Relaxed structures from a DFT study of Ruddlesden-Popper Sr3Ti2O7; (001) film at +1% biaxial strain

They can include metastable forms, forms that only their symmetry keeps from distorting, and reference structures, such as a clean host or a free molecule. Many lattices were held, and may come from another functional. Learned potentials proposed many of the starting structures, and made any amorphous part.

A crystal, started in the Ruddlesden–Popper n = 2 structure (Sr3Ti2O7), relaxed in PBEsol while clamped as a (001) film:
{"group": "Fmm2", "cell": {"a": 5.551, "b": 20.09, "c": 5.551}, "sites": [["O", "4a", 0, 0, 0.0011], ["O", "8c", 0, 0.1942, 0.0017], ["O", "16e", 0.2495, 0.0963, 0.2532], ["Sr", "4a", 0, 0, 0.5091], ["Sr", "8c", 0, 0.1837, 0.5073], ["Ti", "8c", 0, 0.0979, 0.0094]]}

A crystal, started in the Ruddlesden–Popper n = 2 structure (Sr3Ti2O7), relaxed in r2SCAN+rVV10 while clamped as a (001) film:
{"group": "I4/mmm", "cell": {"a": 3.929, "c": 20.162}, "sites": [["O", "2b", 0, 0, 0.5], ["O", "4e", 0, 0, 0.3062], ["O", "8g", 0, 0.5, 0.0961], ["Sr", "2a", 0, 0, 0], ["Sr", "4e", 0, 0, 0.1839], ["Ti", "4e", 0, 0, 0.4023]]}

A crystal, started in the Ruddlesden–Popper n = 2 structure (Sr3Ti2O7), relaxed in LDA while clamped as a (001) film:
{"group": "I4/mmm", "cell": {"a": 3.888, "c": 19.903}, "sites": [["O", "2b", 0, 0, 0.5], ["O", "4e", 0, 0, 0.3055], ["O", "8g", 0, 0.5, 0.0962], ["Sr", "2a", 0, 0, 0], ["Sr", "4e", 0, 0, 0.1837], ["Ti", "4e", 0, 0, 0.4021]]}
